Relaxed structures: Fm-3m NaH(100) on P-1 HfZrO4(101) [baddeleyite (-101)]

6 cells of NaH(100) on 2 of HfZrO4(101), with [011] along [10-1]; the film is strained by +2.9% and +0.1% in the plane and −0.4% along its normal. The learned potential PET-MAD placed the film on the substrate, for up to three pairs of terminations. DFT then relaxed up to 6 Å on each side of the interface, with the rest of the substrate held and the rest of the film rigid, and the same atoms of each slab alone.

The interface (48 H, 20 Hf, 48 Na, 80 O and 20 Zr atoms), relaxed in r2SCAN+rVV10:
216
Lattice="0.001 6.738 0 -10.3872 0 0 0 0 51.2" pbc="T T F"
O -5.539 0.855 6.713
O -0.345 0.855 6.713
O -6.368 3.836 7.636
O -1.175 3.836 7.636
Zr -5.311 5.802 7.658
Zr -0.117 5.802 7.658
O -9.09 4.189 7.851
O -3.897 4.189 7.851
Zr -10.237 2.324 8.036
Zr -5.044 2.324 8.036
O -9.373 0.339 8.701
O -4.179 0.339 8.701
O -6.825 6.022 8.89
O -1.632 6.022 8.89
Hf -7.577 4.038 9.334
Hf -2.383 4.038 9.334
O -6.472 2.04 9.543
O -1.278 2.04 9.543
O -8.978 2.516 9.871
O -3.784 2.516 9.871
Hf -7.94 0.568 10.085
Hf -2.746 0.568 10.085
O -8.601 5.343 10.611
O -3.408 5.343 10.611
O -6.024 4.213 10.803
O -0.831 4.213 10.803
Zr -5.363 2.322 11.469
Zr -0.17 2.322 11.469
O -6.402 0.323 11.618
O -1.208 0.323 11.618
O -9.065 0.786 11.867
O -3.871 0.786 11.867
Zr -10.119 5.521 11.972
Zr -4.926 5.521 11.972
O -9.47 3.595 12.644
O -4.277 3.595 12.644
O -6.883 2.486 12.835
O -1.69 2.486 12.835
Hf -7.534 0.533 13.447
Hf -2.34 0.533 13.447
O -6.498 5.287 13.595
O -1.305 5.287 13.595
O -8.991 5.774 13.849
O -3.798 5.774 13.849
Hf -7.957 3.79 13.997
Hf -2.764 3.79 13.997
O -8.608 1.837 14.609
O -3.414 1.837 14.609
O -6.02 0.728 14.8
O -0.827 0.728 14.8
Zr -5.374 5.521 15.445
Zr -0.18 5.521 15.445
O -6.427 3.54 15.585
O -1.234 3.54 15.585
O -9.076 4.016 15.828
O -3.882 4.016 15.828
Zr -10.129 2.035 15.967
Zr -4.936 2.035 15.967
O -9.484 0.089 16.612
O -4.29 0.089 16.612
O -6.896 5.718 16.803
O -1.702 5.718 16.803
Hf -7.546 3.766 17.415
Hf -2.352 3.766 17.415
O -6.512 1.782 17.563
O -1.318 1.782 17.563
O -9.005 2.268 17.817
O -3.811 2.268 17.817
Hf -7.97 0.285 17.965
Hf -2.777 0.285 17.965
O -8.62 5.07 18.577
O -3.426 5.07 18.577
O -6.033 3.961 18.768
O -0.839 3.961 18.768
Zr -5.387 2.016 19.413
Zr -0.193 2.016 19.413
O -6.441 0.034 19.553
O -1.247 0.034 19.553
O -9.089 0.511 19.796
O -3.895 0.511 19.796
Zr -10.142 5.267 19.935
Zr -4.948 5.267 19.935
O -9.496 3.322 20.581
O -4.302 3.322 20.581
O -6.909 2.213 20.771
O -1.715 2.213 20.771
Hf -7.575 0.276 21.401
Hf -2.378 0.277 21.405
O -6.517 5.026 21.539
O -1.315 5.026 21.545
O -9.021 5.491 21.789
O -3.824 5.495 21.782
Hf -7.986 3.5 21.924
Hf -2.795 3.506 21.941
O -8.699 1.594 22.492
O -3.493 1.596 22.501
O -6.152 0.428 22.861
O -0.963 0.411 22.892
Zr -5.387 5.249 23.376
Zr -0.173 5.24 23.37
O -6.462 3.319 23.522
O -1.265 3.331 23.546
O -9.063 3.736 23.808
O -3.898 3.749 23.801
Zr -10.156 1.766 24.01
Zr -4.98 1.763 23.986
O -9.293 6.575 24.377
O -4.137 6.571 24.361
O -1.274 5.35 25.137
O -6.528 5.372 25.11
Hf -7.606 3.459 25.346
Hf -2.437 3.463 25.409
O -1.283 1.541 25.451
O -6.499 1.564 25.493
Hf -2.688 0 25.715
O -3.778 1.939 25.736
Hf -7.976 0.007 25.844
O -8.972 1.968 25.802
O -8.604 4.866 26.374
O -3.402 4.947 26.402
Na -5.327 5.17 27.245
H -1.734 3.37 27.277
Na -0.268 4.995 27.293
H -6.643 3.428 27.409
Na -5.133 1.751 27.452
Na -0.412 1.766 27.512
H -9.233 0.16 27.706
H -2.495 0.354 27.671
H -6.762 0.038 27.755
Na -8.082 1.953 28.25
H -9.602 3.395 28.525
Na -8.096 4.976 28.462
Na -2.637 3.546 29.576
H -4.595 1.826 29.879
Na -2.742 0.131 29.991
H -4.59 5.166 30.013
Na -6.21 0.112 30.333
H -1.062 1.758 30.31
H -1.04 5.226 30.27
Na -9.769 0.137 30.398
H -7.859 1.768 30.441
Na -6.135 3.479 30.443
Na -9.891 3.47 30.536
H -7.885 5.202 30.526
H -9.7 0.121 32.728
H -6.237 0.121 32.728
H -2.775 0.121 32.728
Na -7.968 1.805 32.728
Na -4.506 1.805 32.728
Na -1.044 1.805 32.728
H -9.699 3.49 32.728
H -6.237 3.49 32.728
H -2.775 3.49 32.728
Na -7.968 5.174 32.728
Na -4.505 5.174 32.728
Na -1.043 5.174 32.728
Na -9.7 0.121 35.099
Na -6.237 0.121 35.099
Na -2.775 0.121 35.099
H -7.968 1.805 35.099
H -4.506 1.805 35.099
H -1.044 1.805 35.099
Na -9.699 3.49 35.099
Na -6.237 3.49 35.099
Na -2.775 3.49 35.099
H -7.968 5.174 35.099
H -4.505 5.174 35.099
H -1.043 5.174 35.099
H -9.7 0.121 37.47
H -6.237 0.121 37.47
H -2.775 0.121 37.47
Na -7.968 1.805 37.47
Na -4.506 1.805 37.47
Na -1.044 1.805 37.47
H -9.699 3.49 37.47
H -6.237 3.49 37.47
H -2.775 3.49 37.47
Na -7.968 5.174 37.47
Na -4.505 5.174 37.47
Na -1.043 5.174 37.47
Na -9.7 0.121 39.841
Na -6.237 0.121 39.841
Na -2.775 0.121 39.841
H -7.968 1.805 39.841
H -4.506 1.805 39.841
H -1.044 1.805 39.841
Na -9.699 3.49 39.841
Na -6.237 3.49 39.841
Na -2.775 3.49 39.841
H -7.968 5.174 39.841
H -4.505 5.174 39.841
H -1.043 5.174 39.841
H -9.698 0.128 42.2
H -6.236 0.128 42.2
H -2.773 0.128 42.2
Na -7.958 1.812 42.204
Na -4.496 1.812 42.204
Na -1.033 1.812 42.204
H -9.698 3.497 42.2
H -6.235 3.497 42.2
H -2.773 3.497 42.2
Na -7.958 5.181 42.204
Na -4.495 5.181 42.204
Na -1.033 5.181 42.204
Na -9.697 0.121 44.562
Na -6.235 0.121 44.562
Na -2.772 0.121 44.562
H -7.97 1.81 44.584
H -4.507 1.81 44.584
H -1.045 1.81 44.584
Na -9.697 3.49 44.562
Na -6.234 3.49 44.562
Na -2.772 3.49 44.562
H -7.969 5.178 44.584
H -4.507 5.178 44.584
H -1.045 5.178 44.584

The strained slab of Fm-3m NaH(100) alone (48 H and 48 Na atoms), relaxed in r2SCAN+rVV10:
96
Lattice="0.001 6.738 0 -10.3872 0 0 0 0 30.24" pbc="T T F"
H -9.704 0.124 6.824
H -6.249 0.131 6.829
H -2.784 0.132 6.827
Na -7.968 1.812 6.847
Na -4.51 1.812 6.844
Na -1.044 1.807 6.848
H -9.712 3.498 6.828
H -6.25 3.503 6.826
H -2.785 3.503 6.828
Na -7.984 5.184 6.847
Na -4.513 5.182 6.842
Na -1.05 5.174 6.843
Na -9.71 0.123 9.208
Na -6.245 0.128 9.208
Na -2.787 0.122 9.206
H -7.977 1.812 9.207
H -4.516 1.818 9.205
H -1.052 1.813 9.208
Na -9.71 3.49 9.21
Na -6.244 3.495 9.198
Na -2.785 3.491 9.205
H -7.982 5.181 9.21
H -4.518 5.184 9.207
H -1.054 5.187 9.21
H -9.71 0.124 11.559
H -6.248 0.124 11.559
H -2.785 0.124 11.559
Na -7.979 1.808 11.559
Na -4.516 1.808 11.559
Na -1.054 1.808 11.559
H -9.71 3.493 11.559
H -6.247 3.493 11.559
H -2.785 3.493 11.559
Na -7.978 5.177 11.559
Na -4.516 5.177 11.559
Na -1.053 5.177 11.559
Na -9.71 0.124 13.93
Na -6.248 0.124 13.93
Na -2.785 0.124 13.93
H -7.979 1.808 13.93
H -4.516 1.808 13.93
H -1.054 1.808 13.93
Na -9.71 3.493 13.93
Na -6.247 3.493 13.93
Na -2.785 3.493 13.93
H -7.978 5.177 13.93
H -4.516 5.177 13.93
H -1.053 5.177 13.93
H -9.71 0.124 16.301
H -6.248 0.124 16.301
H -2.785 0.124 16.301
Na -7.979 1.808 16.301
Na -4.516 1.808 16.301
Na -1.054 1.808 16.301
H -9.71 3.493 16.301
H -6.247 3.493 16.301
H -2.785 3.493 16.301
Na -7.978 5.177 16.301
Na -4.516 5.177 16.301
Na -1.053 5.177 16.301
Na -9.71 0.124 18.672
Na -6.248 0.124 18.672
Na -2.785 0.124 18.672
H -7.979 1.808 18.672
H -4.516 1.808 18.672
H -1.054 1.808 18.672
Na -9.71 3.493 18.672
Na -6.247 3.493 18.672
Na -2.785 3.493 18.672
H -7.978 5.177 18.672
H -4.516 5.177 18.672
H -1.053 5.177 18.672
H -9.709 0.131 21.031
H -6.246 0.131 21.031
H -2.784 0.131 21.031
Na -7.968 1.815 21.036
Na -4.506 1.815 21.036
Na -1.044 1.815 21.036
H -9.708 3.5 21.031
H -6.246 3.5 21.031
H -2.783 3.5 21.031
Na -7.968 5.184 21.036
Na -4.506 5.184 21.036
Na -1.043 5.184 21.036
Na -9.708 0.124 23.393
Na -6.245 0.124 23.393
Na -2.783 0.124 23.393
H -7.98 1.812 23.416
H -4.518 1.812 23.416
H -1.055 1.812 23.416
Na -9.707 3.493 23.393
Na -6.245 3.493 23.393
Na -2.782 3.493 23.393
H -7.98 5.181 23.416
H -4.517 5.181 23.416
H -1.055 5.181 23.416

The interface (48 H, 20 Hf, 48 Na, 80 O and 20 Zr atoms), relaxed in r2SCAN+rVV10:
216
Lattice="0.001 6.738 0 -10.3872 0 0 0 0 51.2" pbc="T T F"
O -7.329 5.844 6.713
O -2.135 5.844 6.713
O -6.52 2.094 7.614
O -1.327 2.094 7.614
Hf -7.571 4.057 7.64
Hf -2.377 4.057 7.64
O -8.968 2.438 7.819
O -3.774 2.438 7.819
Hf -7.829 0.579 8.022
Hf -2.635 0.579 8.022
O -8.725 5.322 8.653
O -3.531 5.322 8.653
O -6.083 4.267 8.882
O -0.889 4.267 8.882
Zr -5.305 2.293 9.316
Zr -0.112 2.293 9.316
O -6.433 0.296 9.526
O -1.24 0.296 9.526
O -9.071 0.764 9.842
O -3.878 0.764 9.842
Zr -10.131 5.556 10.066
Zr -4.938 5.556 10.066
O -9.462 3.598 10.602
O -4.268 3.598 10.602
O -6.862 2.464 10.805
O -1.668 2.464 10.805
Hf -7.533 0.568 11.431
Hf -2.339 0.568 11.431
O -6.511 5.305 11.594
O -1.318 5.305 11.594
O -8.998 5.781 11.859
O -3.805 5.781 11.859
Hf -7.953 3.766 11.964
Hf -2.759 3.766 11.964
O -8.608 1.837 12.606
O -3.414 1.837 12.606
O -6.02 0.728 12.796
O -0.827 0.728 12.796
Zr -5.374 5.521 13.442
Zr -0.18 5.521 13.442
O -6.427 3.54 13.581
O -1.234 3.54 13.581
O -9.076 4.016 13.824
O -3.882 4.016 13.824
Zr -10.129 2.035 13.964
Zr -4.936 2.035 13.964
O -9.484 0.089 14.609
O -4.29 0.089 14.609
O -6.896 5.718 14.8
O -1.702 5.718 14.8
Hf -7.546 3.766 15.412
Hf -2.352 3.766 15.412
O -6.512 1.782 15.559
O -1.318 1.782 15.559
O -9.005 2.268 15.814
O -3.811 2.268 15.814
Hf -7.97 0.285 15.962
Hf -2.777 0.285 15.962
O -8.62 5.07 16.574
O -3.426 5.07 16.574
O -6.033 3.961 16.765
O -0.839 3.961 16.765
Zr -5.387 2.016 17.41
Zr -0.193 2.016 17.41
O -6.441 0.034 17.549
O -1.247 0.034 17.549
O -9.089 0.511 17.792
O -3.895 0.511 17.792
Zr -10.142 5.267 17.932
Zr -4.948 5.267 17.932
O -9.496 3.322 18.577
O -4.302 3.322 18.577
O -6.909 2.213 18.768
O -1.715 2.213 18.768
Hf -7.559 0.261 19.38
Hf -2.366 0.261 19.38
O -6.524 5.015 19.528
O -1.331 5.015 19.528
O -9.017 5.501 19.782
O -3.823 5.501 19.782
Hf -7.983 3.517 19.93
Hf -2.789 3.517 19.93
O -8.633 1.565 20.542
O -3.44 1.565 20.542
O -6.046 0.456 20.733
O -0.852 0.456 20.733
Zr -5.386 5.264 21.395
Zr -0.188 5.262 21.391
O -6.463 3.285 21.536
O -1.261 3.283 21.528
O -9.101 3.733 21.763
O -3.912 3.739 21.753
Zr -10.15 1.748 21.887
Zr -4.955 1.757 21.902
O -9.434 6.585 22.479
O -4.253 6.59 22.484
O -6.795 5.397 22.918
O -1.612 5.417 22.868
Hf -7.602 3.483 23.352
Hf -2.389 3.495 23.352
O -6.532 1.567 23.515
O -1.331 1.56 23.492
O -9.077 1.992 23.793
O -3.856 2.008 23.779
Hf -7.999 0.016 23.999
Hf -2.788 0.016 23.966
O -8.864 4.819 24.343
O -3.632 4.821 24.318
O -6.536 3.583 25.116
O -1.274 3.614 25.08
Zr -0.186 1.706 25.329
Zr -5.352 1.711 25.392
O -6.521 6.55 25.462
O -1.303 6.566 25.486
O -3.993 0.184 25.685
Zr -5.095 4.992 25.672
O -9.19 0.209 25.762
Zr -10.196 4.997 25.81
O -9.578 3.12 26.37
O -4.385 3.207 26.374
H -6.011 1.621 27.326
Na -7.519 3.232 27.298
Na -2.476 3.424 27.259
Na -7.36 0.02 27.538
Na -2.699 0.001 27.458
H -1.173 1.677 27.47
H -8.92 5.149 27.742
H -5.222 5.373 27.672
H -1.057 5.033 27.781
Na -10.113 0.187 28.268
H -8.589 1.641 28.52
Na -10.091 3.235 28.463
Na -5.16 1.775 29.662
H -3.211 0.072 29.93
H -3.218 3.41 30.044
Na -5.052 5.109 30.006
H -6.743 0.002 30.326
H -6.763 3.467 30.293
Na -1.593 5.095 30.348
Na -1.661 1.723 30.449
Na -8.416 5.118 30.41
H -10.319 0.013 30.459
Na -8.312 1.714 30.541
H -10.298 3.442 30.535
Na -10.22 0.049 32.736
Na -6.758 0.049 32.736
Na -3.296 0.049 32.736
H -8.489 1.733 32.736
H -5.027 1.733 32.736
H -1.564 1.733 32.736
Na -10.22 3.417 32.736
Na -6.758 3.417 32.736
Na -3.295 3.417 32.736
H -8.489 5.102 32.736
H -5.026 5.102 32.736
H -1.564 5.102 32.736
H -10.22 0.049 35.107
H -6.758 0.049 35.107
H -3.296 0.049 35.107
Na -8.489 1.733 35.107
Na -5.027 1.733 35.107
Na -1.564 1.733 35.107
H -10.22 3.417 35.107
H -6.758 3.417 35.107
H -3.295 3.417 35.107
Na -8.489 5.102 35.107
Na -5.026 5.102 35.107
Na -1.564 5.102 35.107
Na -10.22 0.049 37.478
Na -6.758 0.049 37.478
Na -3.296 0.049 37.478
H -8.489 1.733 37.478
H -5.027 1.733 37.478
H -1.564 1.733 37.478
Na -10.22 3.417 37.478
Na -6.758 3.417 37.478
Na -3.295 3.417 37.478
H -8.489 5.102 37.478
H -5.026 5.102 37.478
H -1.564 5.102 37.478
H -10.22 0.049 39.849
H -6.758 0.049 39.849
H -3.296 0.049 39.849
Na -8.489 1.733 39.849
Na -5.027 1.733 39.849
Na -1.564 1.733 39.849
H -10.22 3.417 39.849
H -6.758 3.417 39.849
H -3.295 3.417 39.849
Na -8.489 5.102 39.849
Na -5.026 5.102 39.849
Na -1.564 5.102 39.849
Na -10.21 0.055 42.213
Na -6.748 0.055 42.213
Na -3.285 0.055 42.213
H -8.487 1.74 42.208
H -5.025 1.74 42.208
H -1.563 1.74 42.208
Na -10.21 3.424 42.213
Na -6.747 3.424 42.213
Na -3.285 3.424 42.213
H -8.487 5.109 42.208
H -5.024 5.109 42.208
H -1.562 5.109 42.208
H -10.222 0.053 44.593
H -6.76 0.053 44.593
H -3.297 0.053 44.593
Na -8.486 1.733 44.57
Na -5.024 1.733 44.57
Na -1.562 1.733 44.57
H -10.222 3.422 44.593
H -6.759 3.422 44.593
H -3.297 3.422 44.593
Na -8.486 5.102 44.57
Na -5.024 5.102 44.57
Na -1.561 5.102 44.57
